Relaxed structures: Pbcn CaNb2O6(100) on Pn-3m Cu2O(111)

2 cells of CaNb2O6(100) on 2 of Cu2O(111), with [010] along [10-1]; the film is strained by +4.5% and −0.3% in the plane and −1.4% along its normal. The learned potential PET-MAD placed the film on the substrate, for up to three pairs of terminations. DFT then relaxed up to 6 Å on each side of the interface, with the rest of the substrate held and the rest of the film rigid, and the same atoms of each slab alone.

The interface (12 Ca, 72 Cu, 24 Nb and 108 O atoms), relaxed in r2SCAN+rVV10:
216
Lattice="5.996 0 0 0 10.3853 0 0 0 56" pbc="T T F"
O 3 1.224 6.639
O 0.002 6.417 6.639
Cu 1.522 0.423 7.295
Cu 4.491 0.457 7.309
Cu 2.971 2.905 7.305
Cu 1.493 5.65 7.309
Cu 4.52 5.616 7.295
Cu 5.969 8.097 7.305
Cu 0.071 2.359 7.531
Cu 3.069 7.552 7.531
O 2.999 4.689 7.795
O 0.001 9.882 7.795
O 5.981 3.45 9.081
O 2.983 8.642 9.081
Cu 3.003 4.962 9.632
Cu 0.005 10.155 9.632
Cu 4.501 2.601 9.747
Cu 5.989 5.174 9.659
Cu 1.503 7.794 9.747
Cu 2.991 10.367 9.659
Cu 1.473 2.615 9.761
Cu 4.471 7.808 9.761
O 2.986 1.71 10.268
O 5.984 6.903 10.268
O 0 0 11.466
O 2.998 5.193 11.466
Cu 0 1.731 12.078
Cu 2.998 1.731 12.078
Cu 1.499 4.327 12.078
Cu 4.497 4.327 12.078
Cu 0 6.923 12.078
Cu 2.998 6.923 12.078
Cu 1.499 9.52 12.078
Cu 4.497 9.52 12.078
O 0 3.462 12.69
O 2.998 8.654 12.69
O 2.998 1.731 13.914
O 0 6.923 13.914
Cu 1.499 0.865 14.525
Cu 4.497 0.865 14.525
Cu 0 3.462 14.525
Cu 2.998 3.462 14.525
Cu 1.499 6.058 14.525
Cu 4.497 6.058 14.525
Cu 0 8.654 14.525
Cu 2.998 8.654 14.525
O 0 0 15.137
O 2.998 5.193 15.137
O 0 3.462 16.361
O 2.998 8.654 16.361
Cu 0 0 16.973
Cu 2.998 0 16.973
Cu 1.499 2.596 16.973
Cu 4.497 2.596 16.973
Cu 0 5.193 16.973
Cu 2.998 5.193 16.973
Cu 1.499 7.789 16.973
Cu 4.497 7.789 16.973
O 2.998 1.731 17.585
O 0 6.923 17.585
O 0 0 18.809
O 2.998 5.193 18.809
Cu 0 1.731 19.421
Cu 2.998 1.731 19.421
Cu 1.499 4.327 19.421
Cu 4.497 4.327 19.421
Cu 0 6.923 19.421
Cu 2.998 6.923 19.421
Cu 1.499 9.52 19.421
Cu 4.497 9.52 19.421
O 0 3.462 20.033
O 2.998 8.654 20.033
O 2.998 1.731 21.257
O 0 6.923 21.257
Cu 1.499 0.865 21.869
Cu 4.497 0.865 21.869
Cu 0 3.462 21.869
Cu 2.998 3.462 21.869
Cu 1.499 6.058 21.869
Cu 4.497 6.058 21.869
Cu 0 8.654 21.869
Cu 2.998 8.654 21.869
O 2.994 5.195 22.464
O 0.001 10.381 22.485
O 0.065 3.483 23.67
O 3.057 8.603 23.683
Cu 5.801 5.372 23.954
Cu 5.957 0.062 24.329
Cu 1.611 2.597 24.251
Cu 4.58 2.55 24.327
Cu 3.227 5.051 24.284
Cu 1.523 7.773 24.34
Cu 4.621 7.776 24.311
Cu 3.053 10.376 24.273
O 3.071 1.698 25.01
O 0.077 6.967 25.201
Cu 1.251 5.403 25.828
O 3.372 4.967 26.125
O 5.929 0.126 26.184
Cu 3.267 6.786 26.349
Cu 0.238 1.927 26.434
Cu 5.081 4.34 26.4
Cu 1.454 9.517 26.392
Cu 4.442 9.498 26.522
O 0.75 3.666 26.647
O 2.923 8.513 26.811
Cu 2.968 1.275 26.859
Cu 5.987 7.119 27.201
Ca 2.525 3.874 27.957
O 2.778 1.56 28.724
O 4.438 3.998 28.962
Ca 2.695 8.312 28.983
O 2.756 6.133 29.07
O 0.24 7.201 29.117
O 4.516 9.45 29.105
O 0.065 1.769 29.388
O 1.156 9.767 29.36
O 1.059 4.279 29.504
Nb 1.721 1.008 30.117
Nb 5.46 3.35 30.215
Nb 1.493 5.902 30.328
Nb 5.633 8.745 30.271
O 1.51 7.786 31.293
O 1.429 2.524 31.433
O 5.671 5.176 31.383
O 4.435 7.755 31.475
O 5.799 10.327 31.497
O 2.773 10.358 31.507
O 4.32 2.529 31.577
O 2.684 5.185 31.656
Nb 4.665 0.895 32.72
Nb 4.63 6.089 32.741
Nb 2.477 8.733 32.746
Nb 2.456 3.474 32.767
O 3.142 1.978 33.707
O 3.965 4.567 33.7
O 3.142 7.171 33.707
O 3.965 9.76 33.7
O 5.907 1.425 33.889
O 1.184 4.037 33.879
O 5.907 6.617 33.889
O 1.184 9.229 33.879
Ca 1.842 0.661 35.179
Ca 5.237 3.258 35.174
Ca 1.842 5.854 35.179
Ca 5.237 8.451 35.174
O 1.174 2.49 36.469
O 5.897 5.072 36.475
O 1.174 7.682 36.469
O 5.897 10.265 36.475
O 3.944 1.944 36.653
O 3.115 4.548 36.655
O 3.944 7.137 36.653
O 3.115 9.741 36.655
Nb 4.633 0.428 37.611
Nb 2.433 3.026 37.615
Nb 4.633 5.621 37.611
Nb 2.433 8.219 37.615
O 2.673 1.334 38.772
O 4.367 3.925 38.774
O 2.673 6.527 38.772
O 4.367 9.118 38.774
O 5.67 1.336 38.965
O 1.373 3.926 38.964
O 5.67 6.529 38.965
O 1.373 9.118 38.964
Nb 1.636 0.427 40.128
Nb 5.428 3.025 40.122
Nb 1.636 5.62 40.128
Nb 5.428 8.218 40.122
O 0.944 1.942 41.086
O 0.118 4.545 41.081
O 0.944 7.134 41.086
O 0.118 9.738 41.081
O 4.172 2.494 41.273
O 2.902 5.074 41.263
O 4.172 7.687 41.273
O 2.902 10.267 41.263
Ca 4.841 0.662 42.558
Ca 2.243 3.259 42.563
Ca 4.841 5.855 42.558
Ca 2.243 8.452 42.563
O 2.911 1.427 43.852
O 4.178 4.036 43.859
O 2.911 6.62 43.852
O 4.178 9.229 43.859
O 0.142 1.979 44.033
O 0.965 4.567 44.039
O 0.142 7.171 44.033
O 0.965 9.759 44.039
Nb 1.647 0.896 44.992
Nb 5.453 3.498 44.996
Nb 1.647 6.089 44.992
Nb 5.453 8.691 44.996
O 1.418 2.57 46.147
O 1.418 7.762 46.147
O 5.71 5.178 46.186
O 5.71 10.37 46.186
O 2.691 5.18 46.335
O 2.691 10.373 46.335
O 4.448 2.595 46.38
O 4.448 7.788 46.38
Nb 2.529 3.478 47.45
Nb 2.529 8.671 47.45
Nb 4.716 0.894 47.592
Nb 4.716 6.087 47.592
O 3.197 1.982 48.445
O 3.197 7.174 48.445
O 3.866 4.67 48.528
O 3.866 9.863 48.528
O 1.28 3.903 48.647
O 1.28 9.096 48.647
O 5.96 1.341 48.772
O 5.96 6.534 48.772
Ca 1.895 0.617 49.459
Ca 1.895 5.809 49.459

The strained slab of Pbcn CaNb2O6(100) alone (12 Ca, 24 Nb and 72 O atoms), relaxed in r2SCAN+rVV10:
108
Lattice="5.996 0 0 0 10.3853 0 0 0 34.56" pbc="T T F"
Ca 2.181 3.213 6.711
Ca 2.181 8.406 6.711
O 4.109 3.956 7.372
O 4.109 9.149 7.372
O 2.804 1.309 7.507
O 2.804 6.501 7.507
O 0.218 2.087 7.623
O 0.218 7.279 7.623
O 0.873 4.592 7.688
O 0.873 9.785 7.688
Nb 5.351 3.508 8.556
Nb 5.351 8.701 8.556
Nb 1.547 0.887 8.7
Nb 1.547 6.079 8.7
O 5.628 0.002 9.771
O 1.395 2.581 9.819
O 5.628 5.194 9.771
O 1.395 7.774 9.819
O 4.372 2.585 9.961
O 2.659 5.169 10.004
O 4.372 7.778 9.961
O 2.659 10.362 10.004
Nb 4.618 0.911 11.153
Nb 2.429 3.504 11.162
Nb 4.618 6.104 11.153
Nb 2.429 8.697 11.162
O 3.12 1.986 12.12
O 3.943 4.575 12.113
O 3.12 7.178 12.12
O 3.943 9.768 12.113
O 5.885 1.432 12.302
O 1.162 4.044 12.292
O 5.885 6.625 12.302
O 1.162 9.237 12.292
Ca 1.82 0.669 13.592
Ca 5.216 3.266 13.587
Ca 1.82 5.862 13.592
Ca 5.216 8.459 13.587
O 1.152 2.497 14.882
O 5.875 5.079 14.888
O 1.152 7.69 14.882
O 5.875 10.272 14.888
O 3.922 1.952 15.066
O 3.094 4.555 15.068
O 3.922 7.144 15.066
O 3.094 9.748 15.068
Nb 4.611 0.436 16.024
Nb 2.411 3.034 16.028
Nb 4.611 5.629 16.024
Nb 2.411 8.226 16.028
O 2.651 1.341 17.185
O 4.345 3.933 17.187
O 2.651 6.534 17.185
O 4.345 9.125 17.187
O 5.648 1.344 17.378
O 1.351 3.933 17.377
O 5.648 6.536 17.378
O 1.351 9.126 17.377
Nb 1.615 0.435 18.541
Nb 5.407 3.033 18.535
Nb 1.615 5.628 18.541
Nb 5.407 8.225 18.535
O 0.922 1.949 19.499
O 0.096 4.553 19.494
O 0.922 7.142 19.499
O 0.096 9.746 19.494
O 4.15 2.502 19.686
O 2.88 5.082 19.676
O 4.15 7.695 19.686
O 2.88 10.274 19.676
Ca 4.819 0.67 20.971
Ca 2.221 3.267 20.976
Ca 4.819 5.862 20.971
Ca 2.221 8.459 20.976
O 2.889 1.435 22.265
O 4.157 4.044 22.272
O 2.889 6.627 22.265
O 4.157 9.236 22.272
O 0.12 1.986 22.446
O 0.12 7.179 22.446
O 0.943 4.574 22.452
O 0.943 9.767 22.452
Nb 1.625 0.903 23.404
Nb 5.431 3.506 23.409
Nb 1.625 6.096 23.404
Nb 5.431 8.699 23.409
O 1.397 2.577 24.56
O 5.689 5.185 24.599
O 1.397 7.77 24.56
O 5.689 10.378 24.599
O 2.669 5.188 24.747
O 2.669 10.38 24.747
O 4.427 2.602 24.793
O 4.427 7.795 24.793
Nb 2.507 3.486 25.863
Nb 2.507 8.678 25.863
Nb 4.694 0.902 26.005
Nb 4.694 6.094 26.005
O 3.176 1.989 26.858
O 3.844 4.678 26.941
O 3.176 7.182 26.858
O 3.844 9.871 26.941
O 1.258 3.911 27.06
O 1.258 9.103 27.06
O 5.939 1.349 27.186
O 5.939 6.542 27.186
Ca 1.873 0.624 27.872
Ca 1.873 5.817 27.872
